Relaxed structures from a DFT study of these cases:
- Sb on Mo's site in MoSi2 (I4/mmm)
- Sb on Si's site in MoSi2 (I4/mmm)

They can include metastable forms and reference structures, such as a clean host or a free molecule. Learned potentials proposed many of the starting structures, and made any amorphous part.

A periodic cell (Mo74SbSi150), relaxed in r2SCAN:
225
Lattice="-16.0086 0 0 0 16.0086 0 -8.0043 8.0043 -11.7282" pbc="T T T"
Si -19.187 9.62 -10.433
Si -16.009 9.61 -10.44
Si -12.83 9.62 -10.433
Si -22.271 9.746 -10.401
Si -9.746 9.746 -10.401
Si -22.398 12.83 -10.433
Si -19.185 12.832 -10.437
Si -16.009 12.814 -10.439
Si -12.832 12.832 -10.437
Si -9.62 12.83 -10.433
Si -22.407 16.009 -10.44
Si -19.203 16.009 -10.439
Si -16.009 16.009 -10.437
Si -12.814 16.009 -10.439
Si -9.61 16.009 -10.44
Si -22.398 19.187 -10.433
Si -19.185 19.185 -10.437
Si -16.009 19.203 -10.439
Si -12.832 19.185 -10.437
Si -9.62 19.187 -10.433
Si -22.271 22.271 -10.401
Si -9.746 22.271 -10.401
Si -19.187 22.398 -10.433
Si -16.009 22.407 -10.44
Si -12.83 22.398 -10.433
Si -20.795 8.004 -9.111
Si -17.605 8.004 -9.103
Si -14.413 8.004 -9.103
Si -11.222 8.004 -9.111
Si -20.772 11.245 -9.086
Si -17.6 11.212 -9.103
Si -14.417 11.212 -9.103
Si -11.245 11.245 -9.086
Si -8.004 11.222 -9.111
Si -20.805 14.417 -9.103
Si -17.604 14.413 -9.102
Si -14.413 14.413 -9.102
Si -11.212 14.417 -9.103
Si -8.004 14.413 -9.103
Si -20.805 17.6 -9.103
Si -17.604 17.604 -9.102
Si -14.413 17.604 -9.102
Si -11.212 17.6 -9.103
Si -8.004 17.605 -9.103
Si -20.772 20.772 -9.086
Si -17.6 20.805 -9.103
Si -14.417 20.805 -9.103
Si -11.245 20.772 -9.086
Si -8.004 20.795 -9.111
Si -8.004 8.004 -8.965
Mo -19.208 6.401 -7.819
Mo -16.009 6.403 -7.819
Mo -12.81 6.401 -7.819
Mo -9.611 6.397 -7.837
Mo -6.397 6.397 -7.837
Mo -19.208 9.608 -7.819
Mo -16.009 9.606 -7.819
Mo -12.81 9.608 -7.819
Mo -9.611 9.611 -7.837
Mo -6.397 9.611 -7.837
Mo -19.205 12.812 -7.814
Mo -16.009 12.81 -7.813
Mo -12.812 12.812 -7.814
Mo -9.608 12.81 -7.819
Mo -6.401 12.81 -7.819
Mo -19.207 16.009 -7.813
Mo -16.009 16.009 -7.805
Mo -12.81 16.009 -7.813
Mo -9.606 16.009 -7.819
Mo -6.403 16.009 -7.819
Mo -19.205 19.205 -7.814
Mo -16.009 19.207 -7.813
Mo -12.812 19.205 -7.814
Mo -9.608 19.208 -7.819
Mo -6.401 19.208 -7.819
Si -17.608 4.804 -6.53
Si -14.409 4.804 -6.53
Si -11.208 4.8 -6.525
Si -8.004 4.792 -6.531
Si -4.8 4.8 -6.525
Si -17.607 8.004 -6.53
Si -14.41 8.004 -6.53
Si -11.217 8.004 -6.531
Si -8.004 8.004 -6.504
Si -4.792 8.004 -6.531
Si -17.608 11.205 -6.53
Si -14.409 11.205 -6.53
Si -11.208 11.208 -6.525
Si -8.004 11.217 -6.531
Si -4.8 11.208 -6.525
Si -17.612 14.406 -6.525
Si -14.406 14.406 -6.525
Si -11.205 14.409 -6.53
Si -8.004 14.41 -6.53
Si -4.804 14.409 -6.53
Si -17.612 17.612 -6.525
Si -14.406 17.612 -6.525
Si -11.205 17.608 -6.53
Si -8.004 17.607 -6.53
Si -4.804 17.608 -6.53
Si -19.209 6.405 -5.199
Si -16.009 6.406 -5.198
Si -12.808 6.405 -5.199
Si -9.607 6.401 -5.203
Si -6.401 6.401 -5.203
Si -19.209 9.604 -5.199
Si -16.009 9.603 -5.198
Si -12.808 9.604 -5.199
Si -9.607 9.607 -5.203
Si -6.401 9.607 -5.203
Si -19.213 12.804 -5.203
Si -16.009 12.796 -5.197
Si -12.804 12.804 -5.203
Si -9.604 12.808 -5.199
Si -6.405 12.808 -5.199
Si -19.221 16.009 -5.197
Si -16.009 16.009 -5.224
Si -12.796 16.009 -5.197
Si -9.603 16.009 -5.198
Si -6.406 16.009 -5.198
Si -19.213 19.213 -5.203
Si -16.009 19.221 -5.197
Si -12.804 19.213 -5.203
Si -9.604 19.209 -5.199
Si -6.405 19.209 -5.199
Mo -17.612 4.805 -3.91
Mo -14.405 4.805 -3.91
Mo -11.201 4.808 -3.914
Mo -8.004 4.806 -3.916
Mo -4.808 4.808 -3.914
Mo -17.61 8.004 -3.909
Mo -14.407 8.004 -3.909
Mo -11.203 8.004 -3.916
Mo -8.004 8.004 -3.923
Mo -4.806 8.004 -3.916
Mo -17.612 11.203 -3.91
Mo -14.405 11.203 -3.91
Mo -11.201 11.201 -3.914
Mo -8.004 11.203 -3.916
Mo -4.808 11.201 -3.914
Mo -17.615 14.402 -3.891
Mo -14.402 14.402 -3.891
Mo -11.203 14.405 -3.91
Mo -8.004 14.407 -3.909
Mo -4.805 14.405 -3.91
Mo -17.615 17.615 -3.891
Mo -14.402 17.615 -3.891
Mo -11.203 17.612 -3.91
Mo -8.004 17.61 -3.909
Mo -4.805 17.612 -3.91
Si -16.009 16.009 -2.763
Si -16.009 3.218 -2.617
Si -12.767 3.241 -2.642
Si -9.596 3.208 -2.625
Si -6.413 3.208 -2.625
Si -3.241 3.241 -2.642
Si -16.009 6.408 -2.626
Si -12.801 6.413 -2.625
Si -9.6 6.409 -2.627
Si -6.409 6.409 -2.627
Si -3.208 6.413 -2.625
Si -16.009 9.6 -2.626
Si -12.801 9.596 -2.625
Si -9.6 9.6 -2.627
Si -6.409 9.6 -2.627
Si -3.208 9.596 -2.625
Si -16.009 12.791 -2.617
Si -12.767 12.767 -2.642
Si -9.596 12.801 -2.625
Si -6.413 12.801 -2.625
Si -3.241 12.767 -2.642
Si -12.791 16.009 -2.617
Si -9.6 16.009 -2.626
Si -6.408 16.009 -2.626
Si -3.218 16.009 -2.617
Si -11.183 1.615 -1.295
Si -8.004 1.606 -1.288
Si -4.825 1.615 -1.295
Si -14.267 1.742 -1.328
Si -1.742 1.742 -1.328
Si -14.393 4.825 -1.295
Si -11.181 4.828 -1.291
Si -8.004 4.81 -1.29
Si -4.828 4.828 -1.291
Si -1.615 4.825 -1.295
Si -14.403 8.004 -1.288
Si -11.198 8.004 -1.29
Si -8.004 8.004 -1.291
Si -4.81 8.004 -1.29
Si -1.606 8.004 -1.288
Si -14.393 11.183 -1.295
Si -11.181 11.181 -1.291
Si -8.004 11.198 -1.29
Si -4.828 11.181 -1.291
Si -1.615 11.183 -1.295
Si -14.267 14.267 -1.328
Si -1.742 14.267 -1.328
Si -11.183 14.393 -1.295
Si -8.004 14.403 -1.288
Si -4.825 14.393 -1.295
Mo -12.812 0 0
Mo -9.622 0 0
Mo -6.387 0 0
Mo -3.196 0 0
Sb 0 0 0
Mo -12.774 3.234 0
Mo -9.601 3.207 0
Mo -6.408 3.207 0
Mo -3.234 3.234 0
Mo 0 3.196 0
Mo -12.801 6.408 0
Mo -9.6 6.409 0
Mo -6.409 6.409 0
Mo -3.207 6.408 0
Mo 0 6.387 0
Mo -12.801 9.601 0
Mo -9.6 9.6 0
Mo -6.409 9.6 0
Mo -3.207 9.601 0
Mo 0 9.622 0
Mo -12.774 12.774 0
Mo -9.601 12.801 0
Mo -6.408 12.801 0
Mo -3.234 12.774 0
Mo 0 12.812 0

A periodic cell (Mo75SbSi149), relaxed in r2SCAN:
225
Lattice="-16.0086 0 0 0 16.0086 0 -8.0043 8.0043 -11.7282" pbc="T T T"
Mo -23.983 8.034 -11.701
Mo -11.236 8.034 -11.701
Mo -23.983 20.782 -11.701
Mo -11.236 20.782 -11.701
Si -22.399 9.618 -10.43
Si -19.207 9.607 -10.439
Si -16.012 9.607 -10.439
Si -12.82 9.618 -10.43
Si -9.605 9.617 -10.431
Si -22.41 12.81 -10.439
Si -19.209 12.808 -10.44
Si -16.01 12.808 -10.44
Si -12.809 12.81 -10.439
Si -9.605 12.809 -10.439
Si -22.41 16.006 -10.439
Si -19.209 16.007 -10.44
Si -16.01 16.007 -10.44
Si -12.809 16.006 -10.439
Si -9.605 16.006 -10.439
Si -22.399 19.197 -10.43
Si -19.207 19.208 -10.439
Si -16.012 19.208 -10.439
Si -12.82 19.197 -10.43
Si -9.605 19.199 -10.431
Si -22.4 22.412 -10.431
Si -19.208 22.412 -10.439
Si -16.011 22.412 -10.439
Si -12.819 22.412 -10.431
Si -9.605 22.412 -10.356
Si -20.807 8.006 -9.104
Si -17.609 8.004 -9.106
Si -14.411 8.006 -9.104
Si -11.217 8.015 -9.096
Si -7.994 8.015 -9.096
Si -20.808 11.209 -9.106
Si -17.609 11.206 -9.108
Si -14.411 11.209 -9.106
Si -11.207 11.21 -9.104
Si -8.003 11.21 -9.104
Si -20.811 14.408 -9.108
Si -17.609 14.408 -9.11
Si -14.408 14.408 -9.108
Si -11.206 14.408 -9.106
Si -8.004 14.408 -9.106
Si -20.808 17.607 -9.106
Si -17.609 17.609 -9.108
Si -14.411 17.607 -9.106
Si -11.207 17.606 -9.104
Si -8.003 17.606 -9.104
Si -20.807 20.81 -9.104
Si -17.609 20.811 -9.106
Si -14.411 20.81 -9.104
Si -11.217 20.8 -9.096
Si -7.994 20.8 -9.096
Mo -19.21 6.403 -7.818
Mo -16.009 6.403 -7.818
Mo -12.809 6.403 -7.815
Mo -9.605 6.403 -7.811
Mo -6.401 6.403 -7.815
Mo -19.21 9.605 -7.819
Mo -16.009 9.605 -7.819
Mo -12.809 9.608 -7.816
Mo -9.605 9.607 -7.815
Mo -6.401 9.608 -7.816
Mo -19.212 12.805 -7.822
Mo -16.007 12.805 -7.822
Mo -12.807 12.807 -7.819
Mo -9.605 12.807 -7.818
Mo -6.403 12.807 -7.819
Mo -19.212 16.01 -7.822
Mo -16.007 16.01 -7.822
Mo -12.807 16.008 -7.819
Mo -9.605 16.008 -7.818
Mo -6.403 16.008 -7.819
Mo -19.21 19.21 -7.819
Mo -16.009 19.21 -7.819
Mo -12.809 19.208 -7.816
Mo -9.605 19.208 -7.815
Mo -6.401 19.208 -7.816
Si -17.609 4.804 -6.531
Si -14.409 4.803 -6.53
Si -11.206 4.802 -6.528
Si -8.004 4.802 -6.528
Si -4.802 4.803 -6.53
Si -17.609 8.003 -6.531
Si -14.409 8.004 -6.53
Si -11.206 8.005 -6.528
Si -8.004 8.005 -6.528
Si -4.802 8.004 -6.53
Si -17.609 11.202 -6.534
Si -14.406 11.204 -6.533
Si -11.205 11.207 -6.53
Si -8.005 11.207 -6.53
Si -4.804 11.204 -6.533
Si -17.609 14.408 -6.547
Si -14.404 14.408 -6.534
Si -11.205 14.408 -6.531
Si -8.006 14.408 -6.531
Si -4.807 14.408 -6.534
Si -17.609 17.613 -6.534
Si -14.406 17.611 -6.533
Si -11.205 17.608 -6.53
Si -8.005 17.608 -6.53
Si -4.804 17.611 -6.533
Si -19.211 6.403 -5.197
Si -16.008 6.403 -5.197
Si -12.807 6.403 -5.197
Si -9.605 6.403 -5.193
Si -6.404 6.403 -5.197
Si -19.212 9.599 -5.201
Si -16.007 9.599 -5.201
Si -12.799 9.598 -5.201
Si -9.605 9.605 -5.197
Si -6.411 9.598 -5.201
Si -19.211 12.806 -5.214
Si -16.008 12.806 -5.214
Si -12.801 12.805 -5.201
Si -9.605 12.806 -5.197
Si -6.409 12.805 -5.201
Si -19.211 16.009 -5.214
Si -16.008 16.009 -5.214
Si -12.801 16.011 -5.201
Si -9.605 16.009 -5.197
Si -6.409 16.011 -5.201
Si -19.212 19.216 -5.201
Si -16.007 19.216 -5.201
Si -12.799 19.218 -5.201
Si -9.605 19.211 -5.197
Si -6.411 19.218 -5.201
Mo -17.609 14.408 -3.972
Mo -17.609 4.803 -3.909
Mo -14.406 4.804 -3.909
Mo -11.205 4.804 -3.909
Mo -8.005 4.804 -3.909
Mo -4.804 4.804 -3.909
Mo -17.609 8.004 -3.909
Mo -14.406 8.003 -3.909
Mo -11.205 8.003 -3.909
Mo -8.005 8.003 -3.909
Mo -4.804 8.003 -3.909
Mo -17.609 11.203 -3.91
Mo -14.397 11.195 -3.918
Mo -11.205 11.205 -3.909
Mo -8.006 11.205 -3.909
Mo -4.813 11.195 -3.918
Mo -14.404 14.408 -3.91
Mo -11.206 14.408 -3.909
Mo -8.005 14.408 -3.909
Mo -4.806 14.408 -3.91
Mo -17.609 17.613 -3.91
Mo -14.397 17.62 -3.918
Mo -11.205 17.611 -3.909
Mo -8.006 17.611 -3.909
Mo -4.813 17.62 -3.918
Si -15.937 12.735 -2.666
Si -3.273 12.735 -2.666
Si -15.937 16.08 -2.666
Si -3.273 16.08 -2.666
Si -16.006 3.212 -2.623
Si -12.801 3.207 -2.622
Si -9.605 3.203 -2.621
Si -6.409 3.207 -2.622
Si -3.205 3.212 -2.623
Si -16.008 6.403 -2.621
Si -12.805 6.403 -2.621
Si -9.605 6.403 -2.62
Si -6.405 6.403 -2.621
Si -3.203 6.403 -2.621
Si -16.006 9.595 -2.623
Si -12.801 9.6 -2.622
Si -9.605 9.604 -2.621
Si -6.409 9.6 -2.622
Si -3.205 9.595 -2.623
Si -12.796 12.804 -2.623
Si -9.605 12.806 -2.621
Si -6.414 12.804 -2.623
Si -12.796 16.011 -2.623
Si -9.605 16.009 -2.621
Si -6.414 16.011 -2.623
Si -14.391 1.618 -1.282
Si -11.202 1.603 -1.287
Si -8.008 1.603 -1.287
Si -4.819 1.618 -1.282
Si -1.601 1.625 -1.283
Si -14.405 4.806 -1.287
Si -11.204 4.805 -1.288
Si -8.006 4.805 -1.288
Si -4.805 4.806 -1.287
Si -1.601 4.806 -1.286
Si -14.405 8.001 -1.287
Si -11.204 8.002 -1.288
Si -8.006 8.002 -1.288
Si -4.805 8.001 -1.287
Si -1.601 8.001 -1.286
Si -14.391 11.189 -1.282
Si -11.202 11.203 -1.287
Si -8.008 11.203 -1.287
Si -4.819 11.189 -1.282
Si -1.601 11.182 -1.283
Si -14.384 14.408 -1.283
Si -11.203 14.408 -1.286
Si -8.008 14.408 -1.286
Si -4.826 14.408 -1.283
Sb -1.601 14.408 -1.325
Mo -12.803 0.002 0.001
Mo -9.605 0.001 0.001
Mo -6.408 0.002 0.001
Mo -16.006 3.206 0.001
Mo -12.803 3.205 0.001
Mo -9.605 3.203 0
Mo -6.407 3.205 0.001
Mo -3.204 3.206 0.001
Mo -12.806 6.403 0
Mo -9.605 6.403 0
Mo -6.405 6.403 0
Mo -3.202 6.403 0.001
Mo 0.001 6.403 0.001
Mo -16.006 9.601 0.001
Mo -12.803 9.602 0.001
Mo -9.605 9.604 0
Mo -6.407 9.602 0.001
Mo -3.204 9.601 0.001
Mo -12.803 12.804 0.001
Mo -9.605 12.806 0.001
Mo -6.408 12.804 0.001
